Relaxed structures from a DFT study of these cases:
- MoO2Cl2 adsorbed on a full inhibitor layer of acetic acid (bound by AcOH + OH* → C2H3O2* + H2O; 5.7 per nm²) on wurtzite CoO(0001) with 5.7 bridging OH per nm² (a model of cobalt's native oxide)
- the reaction [C2H3O2]* + MoO2Cl2 → Cl* + [C2H3O2]MoO2Cl* at a full inhibitor layer of acetic acid (bound by AcOH + OH* → C2H3O2* + H2O; 5.7 per nm²) on wurtzite CoO(0001) with 5.7 bridging OH per nm² (a model of cobalt's native oxide)
- the reaction MoO2Cl2 → MoO2Cl* + Cl* at a full inhibitor layer of acetic acid (bound by AcOH + OH* → C2H3O2* + H2O; 5.7 per nm²) on wurtzite CoO(0001) with 5.7 bridging OH per nm² (a model of cobalt's native oxide)
- MoO2Cl2 adsorbed on a full inhibitor layer of acetic acid (bound by AcOH + OH* → C2H3O2* + H2O; 5.7 per nm²), less one molecule per cell, on wurtzite CoO(0001) with 5.7 bridging OH per nm² (a model of cobalt's native oxide)
- the reaction O-H* + MoO2Cl2 → O-MoO2Cl* + HCl at a full inhibitor layer of acetic acid (bound by AcOH + OH* → C2H3O2* + H2O; 5.7 per nm²), less one molecule per cell, on wurtzite CoO(0001) with 5.7 bridging OH per nm² (a model of cobalt's native oxide)
- the reaction [C2H3O2]* + MoO2Cl2 → Cl* + [C2H3O2]MoO2Cl* at a full inhibitor layer of acetic acid (bound by AcOH + OH* → C2H3O2* + H2O; 5.7 per nm²), less one molecule per cell, on wurtzite CoO(0001) with 5.7 bridging OH per nm² (a model of cobalt's native oxide)

They can include metastable forms and reference structures, such as a clean host or a free molecule. Learned potentials proposed many of the starting structures, and made any amorphous part.

A slab (C16Cl2Co48H32MoO66), relaxed in r2SCAN+rVV10 with the first 40 atoms held:
165
Lattice="12.7368 0 0 -6.3684 11.0304 0 0 0 30" pbc="T T F"
H 1.754 0.906 6
H 8.122 0.905 6.001
H 0.161 3.662 6
H 6.529 3.664 6.001
H -1.429 6.42 6.001
H 4.937 6.42 6
H -3.023 9.176 6.001
H 3.343 9.177 6.001
O 1.616 0.841 6.953
O 7.983 0.842 6.953
O 4.662 0.851 7.036
O 11.029 0.853 7.035
O 0.023 3.599 6.952
O 3.07 3.609 7.035
O 6.391 3.6 6.953
O 9.437 3.61 7.036
O -1.568 6.356 6.953
O 1.477 6.366 7.035
O 4.799 6.357 6.953
O 7.845 6.368 7.035
O -3.161 9.113 6.953
O -0.115 9.124 7.035
O 3.206 9.114 6.953
O 6.253 9.125 7.036
Co -0.131 1.685 7.573
Co 6.237 1.686 7.574
Co -1.722 4.443 7.574
Co 4.645 4.444 7.575
Co -3.314 7.199 7.574
Co 3.053 7.201 7.575
Co -4.906 9.958 7.574
Co 1.461 9.959 7.574
Co 3.227 1.888 7.74
Co 9.595 1.89 7.74
Co 1.635 4.645 7.739
Co 8.002 4.647 7.74
Co 0.044 7.403 7.741
Co 6.411 7.405 7.74
Co -1.549 10.16 7.74
Co 4.818 10.162 7.739
O 6.327 1.843 9.527
O -0.026 1.857 9.53
O -1.689 4.604 9.542
O 4.735 4.594 9.532
O -3.228 7.327 9.539
O 3.157 7.369 9.53
O -4.805 10.11 9.531
O 1.568 10.101 9.538
O 3.117 1.789 9.667
O 9.504 1.836 9.704
O 1.512 4.553 9.662
O 7.935 4.586 9.679
O -0.062 7.324 9.668
O 6.345 7.348 9.683
O -1.637 10.058 9.676
O 4.742 10.113 9.698
Co 11.12 0.948 10.029
Co 4.755 0.899 10.245
Co 7.872 0.894 10.237
Co 3.149 3.662 10.238
Co 6.321 3.674 10.247
Co 1.566 6.428 10.233
Co 4.72 6.422 10.233
Co 1.506 0.888 10.263
Co -0.13 3.688 10.252
Co -1.675 6.416 10.313
Co -3.26 9.135 10.26
Co -0.013 9.173 10.296
Co 3.127 9.172 10.266
Co 6.371 9.2 10.304
Co 9.509 3.695 10.402
Co 7.951 6.426 10.372
O 1.332 0.934 12.196
O 4.668 0.872 12.183
O 7.92 0.892 12.168
O -0.167 3.581 12.172
O 3.077 3.596 12.176
O 6.347 3.634 12.179
O 1.569 6.353 12.16
O 4.756 6.404 12.188
O -3.29 9.135 12.208
O 3.223 9.147 12.214
O -0.005 9.168 12.24
O 6.295 9.305 12.236
O 9.475 3.559 12.314
O -1.571 6.438 12.251
O 7.897 6.445 12.285
Co 4.715 4.527 12.744
Co 3.041 1.762 12.815
Co 6.27 1.802 12.782
Co 1.48 4.507 12.793
Co 3.146 7.276 12.838
Co 6.315 7.4 12.81
Co -1.668 10.051 12.817
Co 1.598 10.088 12.787
Co -1.706 4.587 12.873
Co 0.04 7.311 12.934
Co -4.795 10.155 12.894
Co -0.082 1.898 13.111
Co -3.218 7.32 13.052
Co 4.72 9.977 13.123
Co 9.309 1.819 13.222
Co 7.832 4.531 13.227
O 11.028 0.857 13.834
O 9.232 5.567 14.322
O 8.18 2.779 14.576
O 4.407 4.515 14.647
O 3.027 1.363 14.7
O 6.174 1.836 14.742
O 1.351 4.572 14.722
O 6.454 7.793 14.721
O -2.266 7.884 14.738
O 6.567 5.05 14.819
O 2.935 7.284 14.763
O 0.699 7.554 14.767
O -1.466 9.972 14.752
O -4.473 10.448 14.803
O 0.418 2.543 14.867
O -1.576 4.665 14.86
Cl 2.164 10.61 14.938
O 5.105 9.535 15.043
C -2.672 5.172 15.208
C 2.528 0.39 15.326
C 7.197 2.317 15.275
C 5.425 4.872 15.313
C 1.819 7.418 15.343
C -1.77 8.887 15.323
C 0.854 3.613 15.375
C 5.929 8.637 15.472
Mo 10.922 0.606 15.869
O 10.36 2.152 16.236
O -0.251 0.579 16.486
C -3.004 5.311 16.655
C 2.724 0.403 16.812
C 7.29 2.378 16.762
C 5.199 5.105 16.78
H 8.734 5.726 16.773
C 1.821 7.466 16.842
C -1.522 8.77 16.798
C 0.776 3.761 16.865
H 4.451 5.893 16.878
C 6.244 8.576 16.93
H 3.791 0.506 17.012
H -0.945 7.865 16.978
H 8.063 1.682 17.093
H 7.6 3.375 17.068
H 9.814 4.33 17.124
H 0.075 4.569 17.08
H -2.27 5.968 17.123
H 7.037 7.852 17.094
H 2.216 1.276 17.219
H 6.338 2.108 17.211
H 4.778 4.204 17.227
H 1.144 6.705 17.231
H 2.821 7.316 17.239
H 1.462 8.444 17.16
H -0.983 9.636 17.176
H 0.42 2.845 17.328
H 1.754 4.047 17.257
H 6.114 5.391 17.291
H -2.477 8.668 17.316
H 6.525 9.562 17.294
H -4.042 10.537 17.278
H 5.344 8.284 17.474
Cl 3.592 10.556 17.728

A slab (C16Co48H32O64), relaxed in r2SCAN+rVV10 with the first 40 atoms held:
160
Lattice="12.7368 0 0 -6.3684 11.0304 0 0 0 25" pbc="T T F"
H 1.754 0.906 6.001
H 8.122 0.905 6.001
H 0.161 3.662 6
H 6.529 3.664 6.001
H -1.429 6.42 6.001
H 4.937 6.42 6.001
H -3.023 9.176 6.001
H 3.343 9.177 6.001
O 1.616 0.841 6.953
O 7.983 0.842 6.953
O 4.662 0.851 7.036
O 11.029 0.853 7.035
O 0.023 3.599 6.952
O 3.07 3.609 7.035
O 6.391 3.6 6.953
O 9.437 3.61 7.036
O -1.568 6.356 6.953
O 1.477 6.366 7.035
O 4.799 6.357 6.953
O 7.845 6.368 7.035
O -3.161 9.113 6.953
O -0.115 9.124 7.035
O 3.206 9.114 6.953
O 6.253 9.125 7.036
Co -0.131 1.685 7.573
Co 6.237 1.686 7.574
Co -1.722 4.443 7.574
Co 4.645 4.444 7.574
Co -3.314 7.199 7.574
Co 3.053 7.201 7.574
Co -4.906 9.958 7.574
Co 1.461 9.959 7.574
Co 3.227 1.888 7.74
Co 9.595 1.89 7.74
Co 1.635 4.645 7.739
Co 8.002 4.647 7.74
Co 0.044 7.403 7.741
Co 6.411 7.405 7.739
Co -1.549 10.16 7.74
Co 4.818 10.162 7.739
O -0.044 1.824 9.536
O 6.35 1.786 9.531
O -1.656 4.583 9.53
O 4.738 4.574 9.543
O -3.234 7.33 9.538
O 3.146 7.318 9.541
O -4.751 10.11 9.523
O 1.61 10.078 9.514
O 3.18 1.809 9.687
O 9.545 1.814 9.69
O 1.563 4.557 9.688
O 7.908 4.567 9.676
O -0.015 7.304 9.673
O 6.318 7.322 9.679
O -1.619 10.067 9.683
O 4.78 10.116 9.679
Co 1.536 0.905 10.217
Co 7.929 0.866 10.221
Co 6.301 3.615 10.219
Co -0.084 3.656 10.215
Co -1.656 6.41 10.22
Co 0.023 9.173 10.236
Co 3.177 9.152 10.216
Co 6.401 9.195 10.245
Co 4.782 0.886 10.318
Co 3.174 3.656 10.323
Co 9.516 3.669 10.312
Co 1.583 6.407 10.335
Co 4.708 6.395 10.264
Co 7.931 6.418 10.308
Co -3.229 9.141 10.276
Co 11.144 0.919 10.368
O 7.963 0.778 12.16
O 1.514 0.933 12.16
O 6.306 3.524 12.16
O -0.135 3.679 12.16
O -1.601 6.433 12.16
O 4.722 6.385 12.228
O -3.187 9.092 12.238
O 3.293 9.14 12.154
O 0.065 9.184 12.17
O 6.464 9.22 12.179
O 4.762 0.853 12.282
O 11.105 0.911 12.345
O 3.143 3.64 12.291
O 9.435 3.667 12.266
O 1.552 6.391 12.303
O 7.879 6.402 12.26
Co 4.785 4.53 12.841
Co -1.69 4.619 12.841
Co 6.298 7.388 12.835
Co -1.559 10.016 12.844
Co 1.696 10 12.848
Co 6.413 1.711 12.876
Co 3.139 1.776 12.873
Co 9.461 1.815 12.889
Co -0.025 1.878 12.901
Co 1.494 4.525 12.865
Co 7.809 4.549 12.9
Co -3.21 7.258 12.899
Co 3.164 7.341 12.895
Co -0.037 7.37 12.878
Co -4.703 10.149 12.856
Co 4.857 10.067 12.884
O 5.138 4.66 14.74
O -2.03 4.85 14.748
O 6.23 7.768 14.745
O 3.078 1.355 14.773
O 6.798 1.629 14.788
O 9.047 1.793 14.788
O 0.115 2.261 14.81
O 1.206 4.234 14.763
O 7.387 4.655 14.816
O -3.158 6.801 14.801
O -0.307 7.685 14.792
O 2.92 7.708 14.797
O -1.432 9.639 14.755
O 1.928 9.733 14.772
O 5.205 9.775 14.793
O -4.42 10.436 14.768
C 2.556 0.356 15.341
C -2.665 5.769 15.339
C -0.893 8.66 15.343
C 5.851 8.826 15.324
C 7.929 1.643 15.355
C 0.59 3.301 15.352
C 6.241 4.704 15.35
C 2.468 8.746 15.354
C 2.64 0.302 16.84
C 0.444 3.435 16.842
C 6.157 4.798 16.847
C -2.828 5.607 16.825
C -0.991 8.654 16.844
C 2.609 8.845 16.847
C 6.195 8.936 16.783
C 7.95 1.511 16.852
H 7.247 8.684 16.909
H 9.589 4.587 17.034
H 0.246 4.475 17.094
H 5.433 5.569 17.112
H -2.023 8.416 17.11
H 3.453 9.508 17.051
H 1.682 0.633 17.249
H 8.797 0.898 17.154
H 3.429 0.958 17.202
H 7.013 1.094 17.217
H -0.343 2.784 17.214
H 5.777 3.848 17.229
H -3.542 6.326 17.22
H -0.77 9.648 17.233
H 5.993 9.937 17.158
H -3.562 10.309 17.168
H 8.087 2.506 17.283
H 1.395 3.16 17.306
H 7.126 5.012 17.289
H -1.859 5.753 17.306
H -0.329 7.909 17.279
H 2.805 7.868 17.285
H 5.608 8.206 17.344
H 1.722 9.299 17.285

A slab (C16Cl2Co48H32MoO66), relaxed in r2SCAN+rVV10 with the first 40 atoms held:
165
Lattice="12.7368 0 0 -6.3684 11.0304 0 0 0 30" pbc="T T F"
H 1.754 0.906 6
H 8.122 0.905 6.001
H 0.161 3.662 6
H 6.529 3.664 6.001
H -1.429 6.42 6.001
H 4.937 6.42 6
H -3.023 9.176 6.001
H 3.343 9.177 6.001
O 1.616 0.841 6.953
O 7.983 0.842 6.953
O 4.662 0.851 7.036
O 11.029 0.853 7.035
O 0.023 3.599 6.952
O 3.07 3.609 7.035
O 6.391 3.6 6.953
O 9.437 3.61 7.036
O -1.568 6.356 6.953
O 1.477 6.366 7.035
O 4.799 6.357 6.953
O 7.845 6.368 7.035
O -3.161 9.113 6.953
O -0.115 9.124 7.035
O 3.206 9.114 6.953
O 6.253 9.125 7.036
Co -0.131 1.685 7.573
Co 6.237 1.686 7.574
Co -1.722 4.443 7.574
Co 4.645 4.444 7.575
Co -3.314 7.199 7.574
Co 3.053 7.201 7.575
Co -4.906 9.958 7.574
Co 1.461 9.959 7.574
Co 3.227 1.888 7.74
Co 9.595 1.89 7.74
Co 1.635 4.645 7.739
Co 8.002 4.647 7.74
Co 0.044 7.403 7.741
Co 6.411 7.405 7.74
Co -1.549 10.16 7.74
Co 4.818 10.162 7.739
O 6.318 1.818 9.531
O -0.077 1.867 9.548
O 4.748 4.621 9.53
O -3.238 7.333 9.542
O 3.161 7.354 9.529
O -4.778 10.127 9.521
O 1.596 10.11 9.514
O -1.658 4.572 9.551
O 3.141 1.798 9.672
O 9.513 1.853 9.69
O 1.533 4.573 9.687
O 7.941 4.56 9.687
O -0.076 7.333 9.661
O 6.3 7.327 9.68
O -1.646 10.084 9.674
O 4.773 10.126 9.677
Co 1.491 0.919 10.21
Co 7.902 0.901 10.219
Co 3.182 3.668 10.228
Co 6.298 3.652 10.215
Co -1.675 6.392 10.246
Co 1.563 6.463 10.243
Co 0.004 9.204 10.218
Co 3.16 9.179 10.222
Co 4.756 0.905 10.305
Co 11.105 0.94 10.338
Co -0.101 3.677 10.296
Co 4.692 6.419 10.311
Co 7.916 6.422 10.289
Co -3.253 9.154 10.257
Co 6.388 9.198 10.251
Co 9.532 3.68 10.402
O 0.029 9.231 12.149
O 7.934 0.817 12.154
O 1.448 0.938 12.16
O 3.203 3.606 12.176
O 6.32 3.577 12.153
O -1.576 6.353 12.195
O 7.847 6.4 12.24
O 1.519 6.518 12.181
O -3.211 9.091 12.216
O 3.26 9.157 12.158
O 6.453 9.212 12.184
O 4.7 0.862 12.261
O 11.022 0.905 12.301
O -0.059 3.719 12.281
O 4.683 6.383 12.275
O 9.531 3.69 12.376
Co 1.607 4.627 12.641
Co 6.354 1.748 12.812
Co 3.083 1.786 12.841
Co -3.204 7.236 12.781
Co -0.064 7.417 12.839
Co -1.599 10.034 12.842
Co 1.661 10.032 12.834
Co -0.102 1.856 12.858
Co 4.771 4.519 12.917
Co 7.848 4.553 12.9
Co 6.27 7.376 12.853
Co 4.837 10.069 12.861
Co -4.722 10.15 12.864
Co 9.416 1.812 12.977
Co 3.129 7.371 12.953
Co -1.62 4.617 13.094
O 2.581 5.148 14.295
O 6.59 1.584 14.725
O -3.149 6.748 14.66
O -1.427 9.654 14.743
O 2.945 1.482 14.755
O 8.833 1.761 14.836
O 5.257 4.565 14.802
O 7.505 4.61 14.83
O -0.28 7.713 14.766
O 2.948 7.849 14.845
O 6.262 7.76 14.768
O 1.898 9.837 14.769
O 5.224 9.761 14.757
O -4.358 10.463 14.755
Cl -0.636 1.924 15.073
O -1.939 4.911 15.108
C 2.551 0.425 15.329
C 7.695 1.563 15.345
O 0.8 4.48 15.335
C -0.855 8.692 15.328
C 5.88 8.836 15.316
C 6.371 4.608 15.39
C 1.997 4.963 15.379
C 2.502 8.904 15.375
C -2.732 5.873 15.451
H 3.573 5.83 16.47
C 2.666 5.269 16.669
C 2.731 0.365 16.816
C 7.616 1.318 16.823
Mo -0.398 3.818 16.836
C -0.884 8.726 16.83
C 6.231 9.008 16.767
C 2.724 9.085 16.85
C 6.317 4.697 16.89
C -3.206 5.999 16.865
H 8.597 6.554 16.858
H 7.274 8.73 16.91
H 3.469 9.873 16.978
H 3.718 0.75 17.072
H 6.695 0.79 17.061
H 6.064 10.034 17.089
H 8.491 0.774 17.166
H 2.905 4.324 17.163
H 6.026 5.717 17.154
H -1.925 8.739 17.155
H -0.439 9.662 17.17
H -3.761 10.381 17.183
H 1.988 1.016 17.283
H 7.609 2.279 17.338
H 5.554 4.021 17.272
H 7.281 4.484 17.341
H 9.408 5.025 17.327
H 1.985 5.813 17.325
H -0.369 7.872 17.262
H 3.085 8.167 17.307
H 1.809 9.414 17.337
H -2.462 6.541 17.446
H 5.619 8.332 17.368
O -0.475 5.333 17.583
Cl 10.479 2.786 17.736
O 0.809 3.018 17.691

A slab (C14Cl2Co48H30MoO65), relaxed in r2SCAN+rVV10 with the first 40 atoms held:
160
Lattice="12.7368 0 0 -6.3684 11.0304 0 0 0 25" pbc="T T F"
H 1.754 0.906 6.001
H 8.122 0.905 6.001
H 0.161 3.662 6
H 6.529 3.664 6.001
H -1.429 6.42 6.001
H 4.937 6.42 6.001
H -3.023 9.176 6.001
H 3.343 9.177 6.001
O 1.616 0.841 6.953
O 7.983 0.842 6.953
O 4.662 0.851 7.036
O 11.029 0.853 7.035
O 0.023 3.599 6.952
O 3.07 3.609 7.035
O 6.391 3.6 6.953
O 9.437 3.61 7.036
O -1.568 6.356 6.953
O 1.477 6.366 7.035
O 4.799 6.357 6.953
O 7.845 6.368 7.035
O -3.161 9.113 6.953
O -0.115 9.124 7.035
O 3.206 9.114 6.953
O 6.253 9.125 7.036
Co -0.131 1.685 7.573
Co 6.237 1.686 7.574
Co -1.722 4.443 7.574
Co 4.645 4.444 7.574
Co -3.314 7.199 7.574
Co 3.053 7.201 7.574
Co -4.906 9.958 7.574
Co 1.461 9.959 7.574
Co 3.227 1.888 7.74
Co 9.595 1.89 7.74
Co 1.635 4.645 7.739
Co 8.002 4.647 7.74
Co 0.044 7.403 7.741
Co 6.411 7.405 7.739
Co -1.549 10.16 7.74
Co 4.818 10.162 7.739
O -0.043 1.824 9.535
O 6.351 1.791 9.535
O -1.662 4.584 9.529
O 4.746 4.581 9.54
O -3.234 7.326 9.538
O 3.17 7.309 9.544
O -4.751 10.101 9.524
O 1.617 10.074 9.511
O 3.177 1.787 9.678
O 9.544 1.816 9.689
O 1.554 4.56 9.681
O 7.893 4.565 9.686
O -0.012 7.304 9.67
O 6.319 7.322 9.682
O -1.616 10.055 9.68
O 4.79 10.12 9.681
Co 1.531 0.894 10.22
Co 7.93 0.862 10.219
Co 6.286 3.61 10.244
Co -0.091 3.654 10.21
Co -1.653 6.412 10.22
Co 3.187 9.149 10.209
Co 0.03 9.172 10.24
Co 4.784 0.875 10.31
Co 3.175 3.646 10.272
Co 9.511 3.669 10.309
Co 1.593 6.414 10.318
Co 4.724 6.389 10.296
Co 7.931 6.424 10.312
Co -3.227 9.137 10.283
Co 6.405 9.19 10.261
Co 11.144 0.925 10.368
O 3.304 9.131 12.142
O 7.97 0.771 12.152
O 1.498 0.929 12.162
O 6.256 3.517 12.202
O 3.137 3.613 12.22
O -0.149 3.684 12.157
O -1.588 6.438 12.156
O -3.186 9.088 12.243
O 0.081 9.182 12.17
O 6.47 9.216 12.194
O 4.763 0.834 12.268
O 11.103 0.935 12.345
O 9.423 3.674 12.268
O 1.57 6.397 12.285
O 4.773 6.364 12.27
O 7.887 6.42 12.27
Co 3.141 1.761 12.84
Co 1.501 4.523 12.777
Co -1.699 4.629 12.847
Co 7.786 4.56 12.827
Co -1.55 10.002 12.848
Co 6.412 1.686 12.885
Co 9.45 1.818 12.905
Co -0.027 1.889 12.912
Co 4.743 4.52 12.898
Co -3.191 7.259 12.918
Co 3.191 7.336 12.889
Co -0.021 7.368 12.878
Co 6.32 7.404 12.913
Co 1.711 9.994 12.858
Co 4.854 10.083 12.864
Co -4.698 10.15 12.873
O 1.504 4.165 14.709
O -1.407 9.612 14.748
O 3.118 1.4 14.75
O 6.792 1.461 14.771
O 9.018 1.793 14.791
O 0.205 2.333 14.808
O 4.217 4.578 14.805
O -1.936 4.86 14.758
O -3.079 6.8 14.811
O -0.254 7.676 14.791
O 2.969 7.676 14.79
O 6.177 7.872 14.8
O 1.969 9.695 14.77
O 5.208 9.904 14.772
O -4.347 10.465 14.766
H 3.24 4.485 14.908
Cl 7.132 4.739 15.043
C 2.637 0.384 15.334
C 0.832 3.281 15.345
C -0.84 8.654 15.343
C 5.84 8.965 15.342
C 7.909 1.557 15.357
C -2.556 5.787 15.359
C 2.511 8.71 15.355
Mo 5.028 4.639 16.613
C 2.791 0.314 16.823
C 7.926 1.433 16.849
C 0.819 3.403 16.836
C -2.674 5.645 16.848
C -0.91 8.668 16.843
C 2.646 8.796 16.847
C 6.212 9.145 16.783
H 7.27 8.913 16.897
O 5.099 3.044 17.133
H 0.533 4.419 17.106
H 9.701 4.643 17.078
H -1.935 8.43 17.134
H 3.507 9.433 17.06
H 6.003 10.16 17.111
H -3.36 10.321 17.122
H 7.024 0.943 17.206
H 8.825 0.91 17.169
H 3.57 0.995 17.16
H 1.833 3.255 17.215
H -0.688 9.669 17.211
H 1.841 0.597 17.283
H 7.951 2.442 17.27
H 0.14 2.679 17.279
O 3.612 5.258 17.294
H -1.682 5.747 17.293
H -3.351 6.387 17.262
H 2.813 7.811 17.279
H -0.237 7.934 17.278
H 1.774 9.279 17.282
H 5.662 8.428 17.395
Cl 6.521 5.752 17.985

A slab (C14Cl2Co48H30MoO65), relaxed in r2SCAN+rVV10 with the first 40 atoms held:
160
Lattice="12.7368 0 0 -6.3684 11.0304 0 0 0 25" pbc="T T F"
H 1.754 0.906 6.001
H 8.122 0.905 6.001
H 0.161 3.662 6
H 6.529 3.664 6.001
H -1.429 6.42 6.001
H 4.937 6.42 6.001
H -3.023 9.176 6.001
H 3.343 9.177 6.001
O 1.616 0.841 6.953
O 7.983 0.842 6.953
O 4.662 0.851 7.036
O 11.029 0.853 7.035
O 0.023 3.599 6.952
O 3.07 3.609 7.035
O 6.391 3.6 6.953
O 9.437 3.61 7.036
O -1.568 6.356 6.953
O 1.477 6.366 7.035
O 4.799 6.357 6.953
O 7.845 6.368 7.035
O -3.161 9.113 6.953
O -0.115 9.124 7.035
O 3.206 9.114 6.953
O 6.253 9.125 7.036
Co -0.131 1.685 7.573
Co 6.237 1.686 7.574
Co -1.722 4.443 7.574
Co 4.645 4.444 7.574
Co -3.314 7.199 7.574
Co 3.053 7.201 7.574
Co -4.906 9.958 7.574
Co 1.461 9.959 7.574
Co 3.227 1.888 7.74
Co 9.595 1.89 7.74
Co 1.635 4.645 7.739
Co 8.002 4.647 7.74
Co 0.044 7.403 7.741
Co 6.411 7.405 7.739
Co -1.549 10.16 7.74
Co 4.818 10.162 7.739
O -0.041 1.825 9.53
O 6.342 1.824 9.536
O -1.664 4.598 9.529
O 4.738 4.586 9.543
O -3.252 7.329 9.542
O 3.13 7.33 9.539
O -4.756 10.104 9.526
O 1.603 10.102 9.51
O 3.175 1.797 9.679
O 9.555 1.832 9.691
O 1.552 4.577 9.681
O 7.886 4.58 9.684
O -0.022 7.315 9.672
O 6.314 7.324 9.682
O -1.632 10.073 9.685
O 4.787 10.119 9.679
Co 1.531 0.898 10.218
Co 7.924 0.894 10.203
Co -0.088 3.658 10.194
Co -1.665 6.425 10.22
Co 0.02 9.186 10.23
Co 3.17 9.167 10.201
Co 4.786 0.898 10.312
Co 6.29 3.635 10.269
Co 3.163 3.656 10.274
Co 9.504 3.691 10.306
Co 1.572 6.424 10.344
Co 4.694 6.41 10.251
Co 7.92 6.427 10.336
Co -3.235 9.136 10.286
Co 6.401 9.193 10.261
Co 11.151 0.927 10.366
O 7.975 0.812 12.138
O -0.124 3.648 12.134
O 3.289 9.151 12.133
O 1.52 0.904 12.157
O 3.1 3.612 12.228
O 6.272 3.568 12.229
O -1.587 6.445 12.159
O 4.699 6.394 12.218
O 0.067 9.199 12.161
O 6.464 9.198 12.197
O 4.786 0.878 12.274
O 11.123 0.913 12.339
O 9.401 3.709 12.262
O 1.528 6.402 12.31
O 7.863 6.424 12.296
O -3.183 9.051 12.252
Co 9.485 1.84 12.847
Co 1.479 4.526 12.847
Co 4.686 4.549 12.794
Co -1.679 4.606 12.776
Co -1.568 10.03 12.808
Co 1.697 10.033 12.823
Co 6.432 1.728 12.899
Co 3.139 1.758 12.862
Co -0.004 1.867 12.924
Co -3.195 7.225 12.938
Co -0.043 7.396 12.906
Co 3.14 7.365 12.896
Co 6.271 7.382 12.885
Co -4.696 10.125 12.867
Co 4.854 10.065 12.872
Co 7.792 4.581 12.953
O 9.162 1.894 14.749
O 1.363 4.197 14.742
O 4.834 4.55 14.655
O -1.657 4.851 14.704
O -1.44 9.73 14.724
O 1.937 9.821 14.744
O 3.11 1.333 14.755
O 6.929 1.618 14.775
O 0.223 2.254 14.819
O -3.073 6.594 14.825
O 6.1 7.697 14.81
O -0.315 7.781 14.816
O 2.842 7.76 14.774
O 5.202 9.761 14.77
O -4.396 10.418 14.768
O 7.357 4.857 14.879
C 2.596 0.334 15.336
C 8.061 1.678 15.338
H 8.012 5.466 15.258
C -2.278 5.74 15.344
C -0.866 8.793 15.345
C 2.416 8.807 15.337
C 0.786 3.254 15.356
C 5.788 8.807 15.354
Mo 5.746 4.746 16.146
C 2.706 0.278 16.83
C 8.131 1.518 16.827
O 5.71 3.233 16.845
C -2.071 5.751 16.828
C -0.879 8.897 16.843
C 2.494 8.864 16.833
C 6.153 8.987 16.795
C 0.82 3.323 16.853
H 7.232 8.859 16.887
H -1.015 5.955 17.01
H 9.012 0.932 17.082
H 3.529 9.064 17.114
H -0.628 9.917 17.133
H 5.859 9.975 17.142
H 3.487 0.948 17.183
H 7.221 1.072 17.217
H 1.823 3.04 17.182
H 0.662 4.35 17.177
H -2.29 4.759 17.226
H -1.894 8.698 17.19
H 1.865 9.658 17.225
H -3.474 10.287 17.151
H 1.747 0.582 17.255
H 8.243 2.509 17.275
H 0.085 2.655 17.295
Cl 4.105 5.859 17.309
H -2.694 6.489 17.319
H 2.228 7.899 17.258
H -0.202 8.185 17.303
H 5.693 8.203 17.398
Cl 7.352 5.804 17.566
